Relaxed structures: Im-3m Fe(100) on Fd-3m ZnAl2O4(100)

4 cells of Fe(100) on 1 of ZnAl2O4(100), with [010] along [011]; the film is strained by −0.2% and −0.2% in the plane and +0.2% along its normal. The learned potential PET-MAD placed the film on the substrate, for up to three pairs of terminations. DFT then relaxed up to 6 Å on each side of the interface, with the rest of the substrate held and the rest of the film rigid, and the same atoms of each slab alone.

The interface (Al18Fe36O36Zn9), relaxed in r2SCAN+rVV10:
99
Lattice="5.7 0 0 0 5.7 0 0 0 44.8" pbc="T T F"
O 1.222 3.282 6.682
O 4.199 5.044 7.173
Al 5.586 4.091 7.263
Zn 2.373 2.898 8.069
Al 4.188 5.674 8.896
O 5.65 1.139 8.976
O 0.074 4.367 9.037
O 2.756 1.27 9.103
Al 1.321 0.015 9.323
O 2.735 4.435 9.263
Zn 5.686 2.701 10.104
O 4.08 0.008 10.966
O 1.575 0.033 11.11
Al 2.866 1.433 11.128
Al 2.852 4.278 11.128
O 1.579 2.838 11.236
O 4.114 2.848 11.228
Zn 5.621 0 12.142
O 2.85 1.587 13.027
O 2.85 4.113 13.027
Al 1.425 2.85 13.142
Al 4.275 2.85 13.142
O 0 1.587 13.256
O 0 4.113 13.256
Zn 2.85 0 14.149
O 1.263 2.85 15.042
O 4.437 2.85 15.042
Al 0 1.425 15.157
Al 0 4.275 15.157
O 1.263 0 15.271
O 4.437 0 15.271
Zn 2.85 2.85 16.164
O 0 1.263 17.058
O 0 4.437 17.058
Al 1.425 0 17.172
Al 4.275 0 17.172
O 2.85 1.263 17.287
O 2.85 4.437 17.287
Zn 0 2.85 18.18
O 1.587 0 19.073
O 4.113 0 19.073
Al 2.85 1.425 19.187
Al 2.85 4.275 19.187
O 1.587 2.85 19.302
O 4.113 2.85 19.302
Zn 0.001 0 20.209
O 2.853 1.586 21.085
O 2.853 4.114 21.086
Al 1.431 2.85 21.208
Al 4.267 2.85 21.196
O 5.696 1.601 21.323
O 5.696 4.099 21.323
Zn 2.955 0 22.202
O 1.291 2.85 23.102
Al 5.657 1.426 23.22
O 4.39 2.85 23.159
Al 5.657 4.274 23.22
O 1.331 0 23.303
O 4.522 0 23.271
Zn 2.816 2.85 24.345
Al 1.308 0 25.078
O 0.25 1.422 25.118
O 0.25 4.278 25.118
Fe 2.527 1.514 26.798
Fe 5.217 1.483 26.791
Fe 2.527 4.186 26.798
Fe 5.217 4.217 26.791
Fe 1.018 0 28.2
Fe 3.835 0 28.258
Fe 0.997 2.85 28.285
Fe 3.837 2.85 28.329
Fe 2.412 1.414 29.697
Fe 5.278 1.407 29.69
Fe 2.412 4.285 29.697
Fe 5.278 4.292 29.69
Fe 0.996 0 31.136
Fe 3.847 0 31.133
Fe 0.992 2.85 31.132
Fe 3.849 2.85 31.137
Fe 2.421 1.425 32.564
Fe 5.271 1.425 32.564
Fe 2.421 4.275 32.564
Fe 5.271 4.275 32.564
Fe 0.997 0 33.994
Fe 3.846 0 33.994
Fe 0.997 2.85 33.994
Fe 3.846 2.85 33.994
Fe 2.421 1.425 35.424
Fe 5.271 1.425 35.424
Fe 2.421 4.275 35.424
Fe 5.271 4.275 35.424
Fe 0.997 0 36.854
Fe 3.846 0 36.854
Fe 0.997 2.85 36.854
Fe 3.846 2.85 36.854
Fe 2.421 1.425 38.285
Fe 5.271 1.425 38.285
Fe 2.421 4.275 38.285
Fe 5.271 4.275 38.285

The strained slab of Im-3m Fe(100) alone (Fe36), relaxed in r2SCAN+rVV10:
36
Lattice="5.7 0 0 0 5.7 0 0 0 25.6" pbc="T T F"
Fe 2.147 1.427 7.118
Fe 4.997 1.427 7.118
Fe 2.147 4.277 7.118
Fe 4.997 4.277 7.118
Fe 0.722 0.002 8.482
Fe 3.572 0.002 8.482
Fe 0.722 2.852 8.482
Fe 3.572 2.852 8.482
Fe 2.147 1.427 9.937
Fe 4.997 1.427 9.937
Fe 2.147 4.277 9.937
Fe 4.997 4.277 9.937
Fe 0.722 0.002 11.37
Fe 3.572 0.002 11.37
Fe 0.722 2.852 11.37
Fe 3.572 2.852 11.37
Fe 2.147 1.427 12.8
Fe 4.997 1.427 12.8
Fe 2.147 4.277 12.8
Fe 4.997 4.277 12.8
Fe 0.722 0.002 14.23
Fe 3.572 0.002 14.23
Fe 0.722 2.852 14.23
Fe 3.572 2.852 14.23
Fe 2.147 1.427 15.66
Fe 4.997 1.427 15.66
Fe 2.147 4.277 15.66
Fe 4.997 4.277 15.66
Fe 0.722 0.002 17.091
Fe 3.572 0.002 17.091
Fe 0.722 2.852 17.091
Fe 3.572 2.852 17.091
Fe 2.147 1.427 18.521
Fe 4.997 1.427 18.521
Fe 2.147 4.277 18.521
Fe 4.997 4.277 18.521

The interface (Al18Fe36O36Zn9), relaxed in r2SCAN+rVV10:
99
Lattice="5.7 0 0 0 5.7 0 0 0 44.8" pbc="T T F"
O 1.256 3.025 6.557
O 4.095 4.468 7.066
Al 5.627 3.745 7.233
Zn 2.728 3.066 7.698
O 5.605 1.133 8.735
Al 4.187 5.597 8.794
O 2.794 1.261 8.879
O 0.087 4.39 8.891
Al 1.339 0.062 9.105
O 2.712 4.457 9.123
Zn 5.699 2.673 9.942
O 4.083 0.008 10.799
O 1.557 0.072 10.909
Al 2.865 1.448 10.924
O 4.112 2.855 11.05
Al 2.824 4.289 10.961
O 1.567 2.847 11.069
Zn 5.629 0.003 11.97
O 2.85 1.587 12.85
O 2.85 4.113 12.85
Al 1.425 2.85 12.965
Al 4.275 2.85 12.965
O 0 1.587 13.079
O 0 4.113 13.079
Zn 2.85 0 13.973
O 1.263 2.85 14.866
O 4.437 2.85 14.866
Al 0 1.425 14.98
Al 0 4.275 14.98
O 1.263 0 15.095
O 4.437 0 15.095
Zn 2.85 2.85 15.988
O 0 1.263 16.881
O 0 4.437 16.881
Al 1.425 0 16.995
Al 4.275 0 16.995
O 2.85 1.263 17.11
O 2.85 4.437 17.11
Zn 0 2.85 18.003
O 1.587 0 18.896
O 4.113 0 18.896
Al 2.85 1.425 19.011
Al 2.85 4.275 19.011
O 1.587 2.85 19.125
O 4.113 2.85 19.125
Zn 5.698 0 19.996
O 2.847 1.577 20.931
O 2.848 4.124 20.931
Al 1.441 2.85 21.027
Al 4.267 2.85 21.019
O 0.021 1.596 21.095
O 0.021 4.105 21.095
Zn 2.874 0 22.138
Al 5.667 1.391 22.945
O 4.456 2.85 22.933
Al 5.667 4.309 22.945
O 4.54 0 23.045
O 1.218 2.85 22.958
O 1.249 0 23.314
Zn 2.855 2.85 24.092
Al 1.801 0.002 25.137
O 2.865 1.37 25.228
O 2.855 4.327 25.231
Fe 3.481 1.462 27.018
Fe 3.48 4.237 27.019
Fe 0.569 1.386 27.074
Fe 0.571 4.313 27.073
Fe 2.051 0 28.447
Fe 4.885 -0.001 28.482
Fe 2.04 2.849 28.481
Fe 4.909 2.85 28.477
Fe 0.627 1.423 29.904
Fe 3.475 1.427 29.898
Fe 0.627 4.277 29.904
Fe 3.474 4.272 29.898
Fe 2.053 0 31.342
Fe 4.899 0 31.343
Fe 2.052 2.85 31.343
Fe 4.902 2.85 31.349
Fe 0.626 1.425 32.774
Fe 3.477 1.425 32.774
Fe 0.626 4.275 32.774
Fe 3.477 4.275 32.774
Fe 2.051 0 34.204
Fe 4.902 0 34.204
Fe 2.051 2.85 34.204
Fe 4.902 2.85 34.204
Fe 0.626 1.425 35.634
Fe 3.477 1.425 35.634
Fe 0.626 4.275 35.634
Fe 3.477 4.275 35.634
Fe 2.051 0 37.065
Fe 4.902 0 37.065
Fe 2.051 2.85 37.065
Fe 4.902 2.85 37.065
Fe 0.626 1.425 38.495
Fe 3.477 1.425 38.495
Fe 0.626 4.275 38.495
Fe 3.477 4.275 38.495
